Relaxed structures from a DFT study of C on As's site at the As core of the 30° Shockley partial in GaAs (F-43m)

They can include metastable forms and reference structures, such as a clean host or a free molecule. Learned potentials proposed many of the starting structures, and made any amorphous part.

The defect in the dipole's cell (As287CGa288, charge -2, net moment 1 μB), relaxed in r2SCAN:
576
Lattice="21.4436 -19.6645 0.9696 20.3312 19.6645 -0.8532 0 0 16.0337" pbc="T T T"
As 12.496 9.403 -0.364
Ga 28.74 10.255 -0.285
As 17.173 6.09 -0.188
As 24.153 6.126 -0.154
Ga 19.492 6.917 -0.154
Ga 26.46 6.949 -0.206
As 19.481 9.378 -0.165
As 26.44 9.402 -0.209
Ga 14.829 10.211 -0.236
Ga 21.799 10.2 -0.158
As 14.856 12.674 -0.207
Ga 24.212 3.672 -0.101
As 21.808 12.657 -0.121
Ga 17.188 13.486 -0.132
Ga 24.121 13.478 -0.147
As 24.148 15.933 -0.071
Ga 14.822 0.258 0.048
As 17.251 15.943 -0.045
Ga 19.582 16.777 -0.016
C 12.949 -0.456 0.129
Ga 26.857 -2.859 0.233
Ga 12.99 -2.5 0.247
As 31.643 -3.584 0.393
Ga 10.768 -6.231 0.466
Ga 31.625 -6.068 0.493
As 10.849 -3.816 0.469
As 8.424 -6.972 0.599
Ga 6.121 -2.903 0.727
Ga 34.001 -2.805 0.86
As 6.18 -0.431 0.883
Ga 3.935 0.436 0.978
As 41.209 -0.423 1.107
Ga 38.926 0.416 1.164
As 4.235 2.882 1.208
As 34.162 -0.362 1.279
Ga 6.606 3.672 1.274
As 6.648 6.136 1.373
Ga 34.49 3.753 1.507
As 34.528 6.194 1.537
As 11.454 2.721 1.644
Ga 8.999 6.912 1.55
Ga 11.332 10.249 1.614
As 32.189 2.999 1.674
As 13.688 6.12 1.714
Ga 29.908 7.007 1.671
As 29.897 9.445 1.694
As 9.656 -0.623 1.764
Ga 11.969 0.245 1.752
Ga 13.731 3.657 1.772
Ga 27.675 3.683 1.848
As 27.622 6.139 1.79
Ga 16.011 6.933 1.798
Ga 22.986 6.935 1.85
As 16.001 9.394 1.78
As 22.963 9.388 1.841
Ga 18.324 10.208 1.836
Ga 25.274 10.208 1.804
As 25.274 12.657 1.837
As 18.419 2.847 1.9
As 25.378 2.856 1.907
Ga 20.728 3.663 1.912
As 20.674 6.117 1.857
As 18.342 12.667 1.874
Ga 20.663 13.486 1.894
As 16.217 -0.421 2.032
As 23.209 -0.42 2.044
As 30.04 -0.406 1.952
Ga 18.515 0.396 2.026
Ga 25.509 0.402 2.006
As 20.713 15.943 1.978
Ga 23.033 16.774 1.96
As 18.73 -16.784 2.209
Ga 21.045 -15.956 2.179
As 21.038 -3.684 2.186
As 14.083 -3.633 2.216
Ga 16.387 -2.859 2.212
Ga 23.348 -2.872 2.188
As 21.109 -13.5 2.252
Ga 16.499 -12.658 2.311
Ga 23.432 -12.685 2.264
As 16.501 -10.208 2.332
As 23.452 -10.227 2.29
Ga 18.812 -9.398 2.288
Ga 25.779 -9.416 2.335
As 25.768 -6.958 2.306
As 18.787 -6.948 2.269
Ga 14.145 -6.091 2.312
Ga 21.098 -6.136 2.255
As 28.051 -3.68 2.282
Ga 30.371 -2.82 2.319
Ga 28.095 -6.138 2.377
Ga 9.584 -3.006 2.387
Ga 32.167 0.658 2.376
As 30.455 -10.269 2.481
Ga 11.884 -9.428 2.458
As 11.874 -6.993 2.481
As 32.794 -6.935 2.533
Ga 7.248 -6.188 2.618
As 7.27 -3.75 2.677
Ga 35.136 -6.151 2.756
As 35.191 -3.691 2.843
Ga 7.551 0.394 2.769
Ga 37.548 -2.888 2.939
As 2.83 -0.425 2.973
Ga 0.551 0.421 3.034
As 37.787 -0.433 3.152
Ga 35.505 0.37 3.248
As 7.82 2.816 3.268
As 35.617 2.86 3.461
Ga 10.215 3.531 3.579
As 10.18 6.035 3.574
Ga 33.379 7.004 3.561
As 12.497 9.4 3.645
Ga 31.082 3.854 3.689
As 31.05 6.269 3.679
Ga 12.496 6.92 3.692
Ga 28.74 10.237 3.72
As 14.927 2.84 3.827
As 28.839 2.865 3.84
As 17.189 6.122 3.82
Ga 26.461 6.952 3.799
As 19.492 9.393 3.842
As 26.435 9.403 3.798
Ga 14.828 10.215 3.772
Ga 21.809 10.211 3.85
As 14.849 12.681 3.804
As 21.906 2.851 3.928
Ga 17.239 3.663 3.885
Ga 24.208 3.669 3.905
As 24.155 6.124 3.852
Ga 19.507 6.935 3.854
As 21.823 12.668 3.885
Ga 17.182 13.488 3.881
Ga 24.139 13.492 3.859
As 24.19 15.948 3.93
As 12.788 -0.44 4.039
As 19.725 -0.416 4.038
Ga 15.085 0.382 4.047
Ga 22.025 0.398 4.03
Ga 28.908 0.383 3.977
As 17.239 15.945 3.975
Ga 19.57 16.777 3.998
As 26.623 -0.422 4.054
As 22.19 -16.782 4.174
Ga 17.579 -15.958 4.232
Ga 24.527 -15.958 4.189
As 17.567 -3.686 4.208
As 24.528 -3.692 4.217
Ga 19.863 -2.865 4.177
As 17.64 -13.498 4.298
As 24.591 -13.5 4.27
Ga 19.953 -12.68 4.265
Ga 26.93 -12.696 4.337
As 19.966 -10.224 4.291
Ga 15.342 -9.378 4.339
Ga 22.284 -9.41 4.29
As 22.266 -6.956 4.269
As 15.311 -6.927 4.314
Ga 17.623 -6.132 4.273
Ga 24.586 -6.146 4.294
Ga 12.968 -2.875 4.258
Ga 26.845 -2.868 4.251
As 13.048 -10.226 4.437
As 26.956 -10.23 4.353
As 29.301 -6.94 4.407
As 31.659 -3.584 4.399
Ga 29.293 -9.418 4.459
Ga 10.692 -6.138 4.472
Ga 31.63 -6.069 4.499
As 10.667 -3.683 4.468
As 8.396 -6.984 4.607
Ga 6.182 -2.892 4.727
As 6.403 -0.431 4.82
Ga 34.04 -2.844 4.854
Ga 4.092 0.41 4.933
Ga 32.251 0.653 4.861
As 41.161 -0.422 5.135
Ga 38.873 0.418 5.206
As 4.261 2.869 5.205
As 34.374 -0.428 5.277
Ga 6.623 3.655 5.275
As 6.659 6.123 5.369
Ga 34.51 3.76 5.484
As 34.534 6.2 5.543
Ga 9.008 6.897 5.548
As 32.226 2.979 5.637
Ga 11.332 10.248 5.622
As 11.41 2.79 5.689
As 13.686 6.112 5.727
Ga 29.901 7.015 5.71
As 29.89 9.45 5.716
Ga 13.735 3.645 5.8
Ga 27.664 3.686 5.826
As 27.615 6.142 5.798
Ga 16.011 6.935 5.808
As 16.002 9.396 5.788
Ga 18.327 10.209 5.843
Ga 25.272 10.206 5.815
As 30.237 -0.35 5.947
As 18.43 2.854 5.91
As 25.369 2.856 5.916
Ga 20.737 3.667 5.923
As 20.679 6.122 5.866
Ga 22.99 6.936 5.856
As 22.963 9.389 5.85
As 18.348 12.666 5.878
As 25.268 12.654 5.851
Ga 20.67 13.489 5.898
Ga 18.573 0.401 6.037
Ga 25.467 0.401 6.04
As 20.728 15.946 5.977
Ga 23.051 16.783 5.957
As 16.286 -0.419 6.06
As 23.176 -0.423 6.063
Ga 11.61 0.358 6.066
As 18.719 -16.781 6.223
Ga 21.041 -15.956 6.191
As 21.032 -3.684 6.197
Ga 16.399 -2.869 6.202
Ga 23.342 -2.872 6.199
As 21.106 -13.499 6.263
Ga 16.502 -12.651 6.315
Ga 23.431 -12.681 6.275
As 16.498 -10.2 6.338
As 23.454 -10.223 6.298
Ga 18.81 -9.398 6.299
Ga 25.783 -9.412 6.345
As 25.777 -6.951 6.314
As 18.783 -6.949 6.282
Ga 14.157 -6.139 6.337
Ga 21.094 -6.136 6.265
As 14.107 -3.694 6.274
As 28.074 -3.662 6.287
Ga 30.399 -2.784 6.317
Ga 11.877 -9.424 6.444
As 11.863 -6.988 6.442
Ga 28.107 -6.127 6.384
As 30.46 -10.28 6.485
As 32.792 -6.937 6.544
Ga 7.24 -6.191 6.636
Ga 9.546 -2.964 6.556
As 7.248 -3.757 6.716
Ga 35.132 -6.149 6.775
As 35.177 -3.688 6.878
As 2.889 -0.416 6.924
Ga 7.424 0.396 6.933
Ga 37.53 -2.877 6.959
As 9.599 -0.599 7.029
Ga 0.6 0.418 7
As 37.708 -0.416 7.203
Ga 35.413 0.448 7.334
As 7.778 2.829 7.3
As 35.601 2.907 7.48
Ga 10.169 3.565 7.629
As 10.168 6.057 7.602
Ga 33.371 7.003 7.567
Ga 31.082 3.733 7.675
As 31.068 6.185 7.677
Ga 12.494 6.92 7.705
As 12.498 9.4 7.654
Ga 28.725 10.242 7.732
As 14.939 2.842 7.847
As 28.809 2.887 7.838
As 17.192 6.127 7.83
Ga 26.455 6.943 7.811
As 26.429 9.393 7.809
Ga 14.83 10.212 7.781
As 14.858 12.675 7.81
Ga 28.988 0.441 7.91
As 21.907 2.85 7.942
Ga 17.246 3.67 7.894
Ga 24.21 3.67 7.916
As 24.15 6.123 7.863
Ga 19.51 6.938 7.863
As 19.49 9.394 7.852
Ga 21.807 10.21 7.859
As 21.814 12.666 7.896
Ga 17.191 13.488 7.885
Ga 24.127 13.489 7.869
As 24.165 15.942 7.945
As 26.686 -0.41 8.03
As 17.256 15.944 7.971
Ga 19.59 16.778 7.999
As 12.887 -0.431 8.11
As 19.718 -0.416 8.076
Ga 15.15 0.39 8.064
Ga 22.015 0.396 8.057
As 22.204 -16.784 8.175
Ga 24.54 -15.964 8.189
Ga 17.58 -15.949 8.247
As 17.555 -3.683 8.221
As 24.536 -3.684 8.222
Ga 19.857 -2.867 8.189
Ga 26.855 -2.859 8.25
As 17.637 -13.488 8.309
As 24.599 -13.505 8.271
Ga 19.953 -12.678 8.275
Ga 26.939 -12.707 8.338
As 19.968 -10.222 8.3
Ga 22.286 -9.407 8.299
As 22.268 -6.952 8.276
As 15.308 -6.949 8.345
Ga 17.614 -6.133 8.285
Ga 24.59 -6.14 8.3
Ga 12.954 -2.883 8.285
As 13.029 -10.215 8.445
As 26.958 -10.239 8.358
Ga 15.336 -9.397 8.357
As 29.299 -6.948 8.416
As 31.643 -3.586 8.41
Ga 29.295 -9.429 8.465
Ga 10.731 -6.247 8.488
Ga 31.625 -6.071 8.51
As 10.72 -3.844 8.492
As 8.398 -6.993 8.617
Ga 6.137 -2.873 8.748
Ga 34.001 -2.807 8.877
As 6.225 -0.41 8.919
Ga 3.97 0.421 8.985
As 41.228 -0.422 9.119
Ga 38.939 0.415 9.178
As 4.239 2.875 9.226
As 34.163 -0.363 9.296
Ga 6.608 3.664 9.299
As 6.65 6.129 9.391
Ga 34.489 3.754 9.522
As 34.527 6.196 9.552
Ga 9.001 6.899 9.579
Ga 11.332 10.246 9.633
As 11.424 2.781 9.713
As 32.189 3 9.691
As 13.687 6.115 9.737
Ga 29.907 7.004 9.689
As 29.892 9.442 9.711
Ga 13.735 3.649 9.819
As 27.62 6.137 9.807
Ga 16.011 6.936 9.82
As 16.001 9.397 9.799
Ga 25.271 10.206 9.823
As 18.424 2.852 9.923
As 25.376 2.855 9.925
Ga 20.732 3.666 9.933
Ga 27.673 3.681 9.866
As 20.676 6.12 9.876
Ga 22.987 6.935 9.869
As 22.962 9.388 9.86
Ga 18.325 10.211 9.854
As 18.344 12.669 9.891
As 25.267 12.654 9.856
Ga 20.665 13.489 9.911
As 9.518 -0.612 9.955
As 30.039 -0.406 9.967
Ga 25.504 0.401 10.026
As 20.72 15.945 9.995
Ga 23.041 16.779 9.976
As 16.262 -0.417 10.114
As 23.201 -0.42 10.068
Ga 11.705 0.353 10.138
Ga 18.554 0.4 10.077
As 18.734 -16.784 10.224
Ga 21.05 -15.958 10.193
As 21.037 -3.683 10.204
Ga 16.393 -2.866 10.223
Ga 23.348 -2.871 10.206
As 21.112 -13.502 10.267
Ga 16.497 -12.653 10.331
Ga 23.436 -12.687 10.278
As 23.453 -10.229 10.304
Ga 18.809 -9.398 10.306
Ga 25.78 -9.419 10.349
As 25.769 -6.96 10.32
As 18.784 -6.948 10.289
Ga 21.096 -6.135 10.272
As 14.1 -3.69 10.299
As 28.051 -3.682 10.297
Ga 30.371 -2.82 10.334
As 16.496 -10.201 10.356
Ga 14.15 -6.136 10.361
Ga 28.096 -6.14 10.39
Ga 32.167 0.658 10.39
As 30.458 -10.278 10.502
Ga 11.876 -9.423 10.479
As 11.859 -6.986 10.505
Ga 9.557 -2.962 10.482
As 32.795 -6.938 10.55
Ga 7.239 -6.19 10.64
As 7.257 -3.755 10.705
Ga 35.137 -6.152 10.773
As 35.193 -3.692 10.859
Ga 7.537 0.39 10.917
Ga 37.55 -2.889 10.954
As 2.852 -0.421 10.992
Ga 0.568 0.417 11.051
As 37.792 -0.434 11.164
Ga 35.509 0.369 11.261
As 7.802 2.827 11.312
As 35.618 2.859 11.475
As 10.175 6.034 11.623
Ga 33.38 7.003 11.577
Ga 10.198 3.525 11.673
Ga 31.082 3.854 11.706
As 31.05 6.269 11.696
Ga 12.492 6.916 11.717
As 12.496 9.397 11.664
Ga 28.739 10.232 11.738
As 17.185 6.117 11.84
Ga 26.46 6.95 11.817
As 26.433 9.4 11.816
Ga 14.826 10.213 11.792
As 14.849 12.68 11.822
As 14.918 2.833 11.868
As 21.906 2.85 11.949
As 28.839 2.865 11.857
Ga 17.231 3.658 11.907
Ga 24.208 3.668 11.924
As 24.154 6.122 11.871
Ga 19.503 6.932 11.873
As 19.489 9.39 11.86
Ga 21.806 10.209 11.868
As 21.819 12.666 11.904
Ga 17.181 13.487 11.899
Ga 24.135 13.489 11.878
Ga 28.908 0.383 11.993
As 17.238 15.945 11.992
As 24.182 15.945 11.955
Ga 19.57 16.777 12.013
As 19.723 -0.415 12.095
As 26.624 -0.423 12.07
Ga 15.063 0.375 12.113
Ga 22.025 0.397 12.063
As 22.193 -16.783 12.191
Ga 17.581 -15.959 12.247
Ga 24.528 -15.959 12.203
As 17.568 -3.684 12.227
As 24.529 -3.693 12.233
Ga 19.864 -2.865 12.197
As 17.641 -13.499 12.314
As 24.592 -13.501 12.286
Ga 19.955 -12.681 12.28
As 19.967 -10.225 12.306
Ga 22.285 -9.411 12.305
As 22.266 -6.957 12.284
Ga 17.622 -6.131 12.294
Ga 24.587 -6.147 12.309
Ga 12.959 -2.871 12.316
Ga 26.846 -2.868 12.266
As 12.757 -0.435 12.273
Ga 26.929 -12.694 12.351
As 26.956 -10.229 12.368
Ga 15.341 -9.376 12.373
As 15.31 -6.923 12.37
As 29.301 -6.938 12.422
As 31.659 -3.583 12.414
As 13.049 -10.227 12.453
Ga 29.292 -9.416 12.474
Ga 10.686 -6.135 12.512
Ga 31.631 -6.068 12.515
As 10.657 -3.679 12.534
As 8.393 -6.991 12.625
Ga 6.173 -2.902 12.753
Ga 34.04 -2.844 12.87
As 6.364 -0.439 12.912
Ga 32.252 0.653 12.875
Ga 4.068 0.414 12.99
As 41.163 -0.422 13.148
Ga 38.874 0.417 13.219
As 4.253 2.875 13.229
As 34.376 -0.428 13.29
Ga 6.61 3.676 13.296
As 6.652 6.139 13.393
Ga 34.511 3.757 13.5
As 34.536 6.197 13.558
Ga 9 6.917 13.574
Ga 11.331 10.252 13.639
As 32.227 2.978 13.653
As 13.674 6.094 13.746
Ga 29.903 7.015 13.728
As 29.895 9.451 13.733
As 11.421 2.651 13.769
Ga 13.697 3.621 13.843
Ga 27.666 3.687 13.844
As 27.617 6.143 13.815
Ga 15.998 6.919 13.829
As 15.996 9.384 13.806
Ga 25.271 10.201 13.833
As 18.421 2.847 13.929
As 25.371 2.856 13.933
Ga 20.73 3.662 13.942
As 20.674 6.116 13.883
Ga 22.986 6.932 13.875
As 22.96 9.385 13.868
Ga 18.321 10.201 13.862
As 25.264 12.648 13.87
As 18.343 12.66 13.896
Ga 20.664 13.484 13.916
As 30.239 -0.35 13.962
As 20.718 15.941 13.996
Ga 23.037 16.779 13.976
As 16.227 -0.415 14.138
As 23.185 -0.424 14.086
Ga 18.526 0.398 14.085
Ga 25.474 0.401 14.059
As 18.719 -16.783 14.238
Ga 21.039 -15.956 14.205
As 21.035 -3.686 14.216
Ga 16.392 -2.857 14.212
Ga 23.343 -2.874 14.217
As 21.106 -13.499 14.278
Ga 16.505 -12.655 14.332
Ga 23.43 -12.68 14.289
As 23.454 -10.223 14.314
Ga 18.813 -9.398 14.316
As 25.777 -6.95 14.33
As 18.786 -6.948 14.299
Ga 21.097 -6.137 14.281
As 28.074 -3.661 14.303
As 14.092 -3.632 14.344
Ga 30.4 -2.784 14.333
As 16.503 -10.206 14.36
Ga 25.782 -9.411 14.36
Ga 14.146 -6.091 14.386
Ga 28.106 -6.125 14.398
As 30.455 -10.266 14.505
Ga 11.883 -9.431 14.463
As 11.874 -6.996 14.46
As 32.791 -6.934 14.561
Ga 11.869 0.214 14.562
Ga 7.239 -6.207 14.655
As 7.239 -3.774 14.738
Ga 9.542 -3.007 14.654
Ga 35.131 -6.148 14.792
As 35.176 -3.687 14.895
Ga 37.528 -2.876 14.975
As 2.858 -0.419 14.96
Ga 0.577 0.42 15.026
Ga 7.396 0.428 14.99
As 37.706 -0.415 15.218
As 9.569 -0.62 15.288
Ga 35.411 0.448 15.35
As 7.785 2.853 15.314
As 35.6 2.906 15.497
Ga 10.202 3.574 15.64
As 10.165 6.064 15.614
Ga 33.375 6.997 15.583
Ga 31.083 3.733 15.691
As 31.071 6.185 15.694
Ga 12.491 6.925 15.718
Ga 28.993 0.442 15.927
As 14.897 2.763 15.86
As 28.811 2.887 15.855
Ga 17.205 3.62 15.91
As 26.693 -0.41 16.047
As 21.908 2.85 15.957
As 19.72 -0.42 16.09
Ga 22.015 0.397 16.073
As 22.195 -16.782 16.194
Ga 24.53 -15.958 16.206
As 17.552 -3.677 16.236
As 24.538 -3.685 16.24
Ga 19.852 -2.871 16.205
Ga 17.58 -15.952 16.263
As 17.639 -13.494 16.325
As 24.593 -13.501 16.29
Ga 19.953 -12.679 16.291
As 19.97 -10.223 16.316
Ga 22.287 -9.408 16.315
As 22.271 -6.953 16.293
Ga 17.619 -6.124 16.301
Ga 24.592 -6.141 16.317
Ga 26.931 -12.698 16.359
As 26.955 -10.232 16.377
Ga 15.338 -9.394 16.372
As 15.315 -6.945 16.36
As 29.297 -6.939 16.433
As 13.035 -10.222 16.461
Ga 29.29 -9.417 16.483
